Relaxed structures: Pa-3 CuS2(100) on Fm-3m Au(100)

1 cell of CuS2(100) on 4 of Au(100), with [001] along [011]; the film is strained by +0.9% and +0.9% in the plane and −0.7% along its normal. The learned potential PET-MAD placed the film on the substrate, for up to three pairs of terminations. DFT then relaxed up to 6 Å on each side of the interface, with the rest of the substrate held and the rest of the film rigid, and the same atoms of each slab alone.

The strained slab of Pa-3 CuS2(100) alone (8 Cu and 16 S atoms), relaxed in r2SCAN+rVV10:
24
Lattice="5.8147 0 0 0 5.8147 0 0 0 23.04" pbc="T T F"
S 0.462 0.64 6.636
S 3.37 2.26 6.636
Cu 2.693 0.098 7.375
Cu 5.601 2.802 7.376
S 2.122 3.5 7.691
S 5.029 5.216 7.693
S 2.025 0.601 9.566
S 4.93 2.3 9.567
Cu 2.623 2.919 10.082
Cu 5.531 5.796 10.079
S 0.305 3.491 10.696
S 3.211 5.223 10.696
S 0.308 0.583 12.354
S 3.218 2.317 12.362
Cu 2.62 0.023 12.978
Cu 5.527 2.879 12.978
S 2.016 3.51 13.479
S 4.922 5.202 13.473
S 2.119 0.593 15.373
S 5.028 2.309 15.37
Cu 2.702 3.019 15.64
Cu 5.608 5.691 15.636
S 0.463 3.526 16.428
S 3.373 5.19 16.426
